Relaxed structures from a DFT study of cyclo[CCH2CHCHCHCHCHCH] adsorbed on Al-terminated θ-CuAl2(001)

They can include metastable forms and reference structures, such as a clean host or a free molecule. Learned potentials proposed many of the starting structures, and made any amorphous part.

A slab (Al64C8Cu24H8), relaxed in rev-vdW-DF2 with the first 48 atoms held:
104
Lattice="12.0884 0 0 0 12.0884 0 0 0 25" pbc="T T F"
Al 3.979 0.957 6
Al 10.023 0.957 6
Al 0.957 2.065 6
Al 7.001 2.065 6
Al 5.088 3.979 6
Al 11.132 3.979 6
Al 2.065 5.088 6
Al 8.11 5.088 6
Al 3.979 7.001 6
Al 10.023 7.001 6
Al 0.957 8.11 6
Al 7.001 8.11 6
Al 5.088 10.023 6
Al 11.132 10.023 6
Al 2.065 11.132 6
Al 8.11 11.132 6
Cu 0 0 7.218
Cu 6.044 0 7.218
Cu 3.022 3.022 7.218
Cu 9.066 3.022 7.218
Cu 0 6.044 7.218
Cu 6.044 6.044 7.218
Cu 3.022 9.066 7.218
Cu 9.066 9.066 7.218
Al 2.065 0.957 8.435
Al 8.11 0.957 8.435
Al 5.088 2.065 8.435
Al 11.132 2.065 8.435
Al 0.957 3.979 8.435
Al 7.001 3.979 8.435
Al 3.979 5.088 8.435
Al 10.023 5.088 8.435
Al 2.065 7.001 8.435
Al 8.11 7.001 8.435
Al 5.088 8.11 8.435
Al 11.132 8.11 8.435
Al 0.957 10.023 8.435
Al 7.001 10.023 8.435
Al 3.979 11.132 8.435
Al 10.023 11.132 8.435
Cu 0 0 9.653
Cu 6.044 0 9.653
Cu 3.022 3.022 9.653
Cu 9.066 3.022 9.653
Cu 0 6.044 9.653
Cu 6.044 6.044 9.653
Cu 3.022 9.066 9.653
Cu 9.066 9.066 9.653
Al 3.958 0.931 10.8
Al 10.02 0.96 10.842
Al 0.934 2.09 10.81
Al 6.991 2.078 10.82
Al 5.096 3.973 10.767
Al 11.149 3.99 10.809
Al 8.121 5.11 10.823
Al 10.031 6.987 10.822
Al 6.979 8.115 10.815
Al 5.085 10.002 10.8
Al 11.14 10.001 10.796
Al 2.072 11.13 10.815
Al 8.109 11.13 10.848
Al 2.081 5.099 10.903
Al 3.985 7.013 10.919
Al 0.979 8.088 10.851
Cu 6.05 0.009 12.12
Cu 12.078 0.031 12.122
Cu 2.974 2.99 12.085
Cu 9.055 3.037 12.128
Cu 0.067 6.071 12.139
Cu 2.999 9.049 12.117
Cu 9.028 9.061 12.128
Cu 6.03 6.113 12.16
Al 2.098 0.912 13.104
Al 8.171 0.906 13.098
Al 5.081 2.091 13.086
Al 11.24 2.218 13.068
Al 6.945 3.967 13.086
Al 4.079 4.939 13.09
Al 10.088 5.081 13.149
Al 8.192 6.927 13.096
Al 11.117 8.126 13.123
Al 6.82 9.877 13.052
Al 0.875 10.003 13.067
Al 3.97 11.138 13.102
Al 10.016 11.127 13.118
Al 1.002 4.075 13.402
Al 2.033 7.124 13.422
Al 4.901 8.1 13.505
C 3.034 5.709 14.567
C 1.909 4.853 15.105
C 4.167 7.751 15.476
H 2.231 3.901 15.581
H 4.973 5.754 15.64
H 3.066 9.599 15.627
C 3.987 6.257 15.659
C 2.938 8.509 15.659
C 1.611 8.128 15.813
C 0.944 5.572 15.924
H 0.962 9.009 15.901
C 0.826 6.924 16.127
H 4.994 8.201 16.055
H 0.161 4.964 16.396
H 3.558 6.041 16.656
H 11.997 7.208 16.655

A slab (Al64C8Cu24H8), relaxed in rev-vdW-DF2 with the first 48 atoms held:
104
Lattice="12.0884 0 0 0 12.0884 0 0 0 25" pbc="T T F"
Al 3.979 0.957 6
Al 10.023 0.957 6
Al 0.957 2.065 6
Al 7.001 2.065 6
Al 5.088 3.979 6
Al 11.132 3.979 6
Al 2.065 5.088 6
Al 8.11 5.088 6
Al 3.979 7.001 6
Al 10.023 7.001 6
Al 0.957 8.11 6
Al 7.001 8.11 6
Al 5.088 10.023 6
Al 11.132 10.023 6
Al 2.065 11.132 6
Al 8.11 11.132 6
Cu 0 0 7.218
Cu 6.044 0 7.218
Cu 3.022 3.022 7.218
Cu 9.066 3.022 7.218
Cu 0 6.044 7.218
Cu 6.044 6.044 7.218
Cu 3.022 9.066 7.218
Cu 9.066 9.066 7.218
Al 2.065 0.957 8.435
Al 8.11 0.957 8.435
Al 5.088 2.065 8.435
Al 11.132 2.065 8.435
Al 0.957 3.979 8.435
Al 7.001 3.979 8.435
Al 3.979 5.088 8.435
Al 10.023 5.088 8.435
Al 2.065 7.001 8.435
Al 8.11 7.001 8.435
Al 5.088 8.11 8.435
Al 11.132 8.11 8.435
Al 0.957 10.023 8.435
Al 7.001 10.023 8.435
Al 3.979 11.132 8.435
Al 10.023 11.132 8.435
Cu 0 0 9.653
Cu 6.044 0 9.653
Cu 3.022 3.022 9.653
Cu 9.066 3.022 9.653
Cu 0 6.044 9.653
Cu 6.044 6.044 9.653
Cu 3.022 9.066 9.653
Cu 9.066 9.066 9.653
Al 3.963 0.925 10.802
Al 6.994 2.08 10.812
Al 5.091 3.973 10.832
Al 2.067 5.108 10.772
Al 8.129 5.092 10.806
Al 3.948 6.993 10.779
Al 10.008 6.999 10.808
Al 0.945 8.085 10.845
Al 7 8.098 10.834
Al 5.087 9.988 10.812
Al 11.142 10 10.809
Al 8.141 11.144 10.828
Al 10.06 0.964 10.852
Al 0.942 2.087 10.858
Al 11.137 3.962 10.875
Al 2.046 11.099 10.868
Cu 3.028 3.021 12.124
Cu 9.092 2.999 12.104
Cu 6.03 6.035 12.12
Cu 12.049 6.045 12.051
Cu 9.068 9.059 12.143
Cu 6.059 12.072 12.12
Cu 0.027 0.017 12.189
Cu 2.938 8.992 12.178
Al 3.834 5.259 12.993
Al 2.206 0.87 13.08
Al 8.153 0.93 13.108
Al 5.151 2.101 13.088
Al 7.015 3.96 13.113
Al 1.076 4.139 13.138
Al 8.16 6.917 13.071
Al 5.036 8.081 13.134
Al 0.727 9.834 13.074
Al 6.919 9.938 13.075
Al 4.004 11.065 13.131
Al 10.01 11.147 13.131
Al 9.991 5.046 13.226
Al 11.165 2.083 13.262
Al 10.977 7.876 13.337
Al 1.807 7.027 13.466
C 11.946 3.449 14.589
C 10.815 4.381 14.996
H 9.97 3.847 15.472
C 1.341 6.519 15.499
H 1.222 2.053 15.568
C 10.956 5.694 15.615
C 11.976 6.617 15.728
C 0.784 3.054 15.752
C 2.147 5.322 15.853
C 1.955 3.983 15.999
H 10.003 6.055 16.026
H 1.825 7.384 15.983
H 3.183 5.62 16.067
H 11.676 7.554 16.212
H 2.85 3.452 16.347
H 0.188 2.936 16.681

A slab (Al64C8Cu24H8), relaxed in rev-vdW-DF2 with the first 48 atoms held:
104
Lattice="12.0884 0 0 0 12.0884 0 0 0 25" pbc="T T F"
Al 3.979 0.957 6
Al 10.023 0.957 6
Al 0.957 2.065 6
Al 7.001 2.065 6
Al 5.088 3.979 6
Al 11.132 3.979 6
Al 2.065 5.088 6
Al 8.11 5.088 6
Al 3.979 7.001 6
Al 10.023 7.001 6
Al 0.957 8.11 6
Al 7.001 8.11 6
Al 5.088 10.023 6
Al 11.132 10.023 6
Al 2.065 11.132 6
Al 8.11 11.132 6
Cu 0 0 7.218
Cu 6.044 0 7.218
Cu 3.022 3.022 7.218
Cu 9.066 3.022 7.218
Cu 0 6.044 7.218
Cu 6.044 6.044 7.218
Cu 3.022 9.066 7.218
Cu 9.066 9.066 7.218
Al 2.065 0.957 8.435
Al 8.11 0.957 8.435
Al 5.088 2.065 8.435
Al 11.132 2.065 8.435
Al 0.957 3.979 8.435
Al 7.001 3.979 8.435
Al 3.979 5.088 8.435
Al 10.023 5.088 8.435
Al 2.065 7.001 8.435
Al 8.11 7.001 8.435
Al 5.088 8.11 8.435
Al 11.132 8.11 8.435
Al 0.957 10.023 8.435
Al 7.001 10.023 8.435
Al 3.979 11.132 8.435
Al 10.023 11.132 8.435
Cu 0 0 9.653
Cu 6.044 0 9.653
Cu 3.022 3.022 9.653
Cu 9.066 3.022 9.653
Cu 0 6.044 9.653
Cu 6.044 6.044 9.653
Cu 3.022 9.066 9.653
Cu 9.066 9.066 9.653
Al 10.023 0.926 10.807
Al 3.973 0.952 10.811
Al 0.955 2.063 10.823
Al 6.993 2.068 10.839
Al 11.162 3.951 10.789
Al 2.058 5.108 10.804
Al 8.127 5.114 10.796
Al 3.955 6.992 10.798
Al 10.054 7.031 10.848
Al 7.002 8.109 10.818
Al 5.112 9.995 10.795
Al 2.076 11.138 10.789
Al 8.138 11.12 10.818
Al 5.078 3.983 10.862
Al 0.946 8.111 10.947
Al 11.124 10.02 10.946
Cu 3.018 3.038 12.135
Cu 9.059 2.98 12.109
Cu 6.005 6.033 12.136
Cu 12.078 6.06 12.108
Cu 3.032 9.034 12.094
Cu 9.083 9.052 12.148
Cu 6.063 12.086 12.116
Cu 12.074 12.083 12.134
Al 8.266 0.781 13.05
Al 2.12 0.915 13.088
Al 5.12 2.09 13.116
Al 11.163 2.094 13.118
Al 6.976 3.939 13.107
Al 0.929 3.986 13.124
Al 9.977 5.034 13.053
Al 3.755 5.285 13.062
Al 8.081 6.93 13.097
Al 5.091 8.129 13.128
Al 6.969 9.99 13.104
Al 1.03 10.084 13.116
Al 3.981 11.136 13.077
Al 1.896 7.151 13.535
Al 10.142 11.04 13.483
Al 10.712 7.734 13.568
C 0.98 9.471 15.041
H 11.837 6.202 15.215
C 0.983 7.952 15.205
C 10.603 10.186 15.235
C 11.673 7.293 15.322
H 1.978 9.843 15.348
H 8.585 9.566 15.557
C 11.997 10.268 15.811
H 0.215 11.333 15.784
C 9.639 9.451 15.861
H 1.589 7.663 16.09
C 10.858 7.46 16.564
C 9.914 8.399 16.82
H 11.992 9.961 16.874
H 10.956 6.647 17.296
H 9.271 8.282 17.698

A slab (Al64C8Cu24H8), relaxed in rev-vdW-DF2 with the first 48 atoms held:
104
Lattice="12.0884 0 0 0 12.0884 0 0 0 25" pbc="T T F"
Al 3.979 0.957 6
Al 10.023 0.957 6
Al 0.957 2.065 6
Al 7.001 2.065 6
Al 5.088 3.979 6
Al 11.132 3.979 6
Al 2.065 5.088 6
Al 8.11 5.088 6
Al 3.979 7.001 6
Al 10.023 7.001 6
Al 0.957 8.11 6
Al 7.001 8.11 6
Al 5.088 10.023 6
Al 11.132 10.023 6
Al 2.065 11.132 6
Al 8.11 11.132 6
Cu 0 0 7.218
Cu 6.044 0 7.218
Cu 3.022 3.022 7.218
Cu 9.066 3.022 7.218
Cu 0 6.044 7.218
Cu 6.044 6.044 7.218
Cu 3.022 9.066 7.218
Cu 9.066 9.066 7.218
Al 2.065 0.957 8.435
Al 8.11 0.957 8.435
Al 5.088 2.065 8.435
Al 11.132 2.065 8.435
Al 0.957 3.979 8.435
Al 7.001 3.979 8.435
Al 3.979 5.088 8.435
Al 10.023 5.088 8.435
Al 2.065 7.001 8.435
Al 8.11 7.001 8.435
Al 5.088 8.11 8.435
Al 11.132 8.11 8.435
Al 0.957 10.023 8.435
Al 7.001 10.023 8.435
Al 3.979 11.132 8.435
Al 10.023 11.132 8.435
Cu 0 0 9.653
Cu 6.044 0 9.653
Cu 3.022 3.022 9.653
Cu 9.066 3.022 9.653
Cu 0 6.044 9.653
Cu 6.044 6.044 9.653
Cu 3.022 9.066 9.653
Cu 9.066 9.066 9.653
Al 2.108 5.106 10.738
Al 3.984 0.955 10.82
Al 10.031 0.969 10.825
Al 0.928 2.085 10.829
Al 11.11 3.996 10.836
Al 3.979 7.017 10.807
Al 9.986 6.963 10.775
Al 7 8.099 10.814
Al 5.098 10.004 10.826
Al 11.096 10.016 10.841
Al 2.091 11.15 10.804
Al 8.145 11.156 10.778
Al 7.025 2.071 10.88
Al 5.08 3.996 10.879
Al 8.104 5.101 10.895
Al 0.955 8.078 10.864
Cu 0.087 6.029 12.013
Cu 3.021 3.036 12.124
Cu 9.073 9.057 12.073
Cu 6.073 12.084 12.124
Cu 9.076 3.08 12.21
Cu 6.013 6.057 12.179
Cu 2.958 9.001 12.203
Cu 12.047 12.056 12.163
Al 0.769 9.866 12.891
Al 8.325 0.761 13.071
Al 2.097 0.913 13.098
Al 5.083 2.05 13.142
Al 11.204 2.119 13.129
Al 6.902 3.915 13.133
Al 0.994 4.012 13.12
Al 3.701 5.331 13.07
Al 5.129 8.23 13.098
Al 3.963 11.145 13.114
Al 10.944 7.883 13.169
Al 7.081 10.089 13.154
Al 10.316 5.002 13.332
Al 7.799 7.348 13.397
Al 10.104 10.901 13.53
Al 1.714 7.053 13.648
C 10.292 6.58 14.587
C 11.993 9.036 14.705
H 0.779 9.716 14.887
C 8.919 6.992 15.099
C 0.476 7.681 15.239
C 10.819 9.882 15.259
H 8.383 6.195 15.649
C 11.461 6.661 15.62
H 11.935 5.675 15.787
C 8.783 8.274 15.818
C 9.565 9.399 15.871
H 11.223 10.684 15.9
H 1.112 7.867 16.125
H 7.867 8.342 16.419
H 9.125 10.189 16.493
H 11.027 6.954 16.594
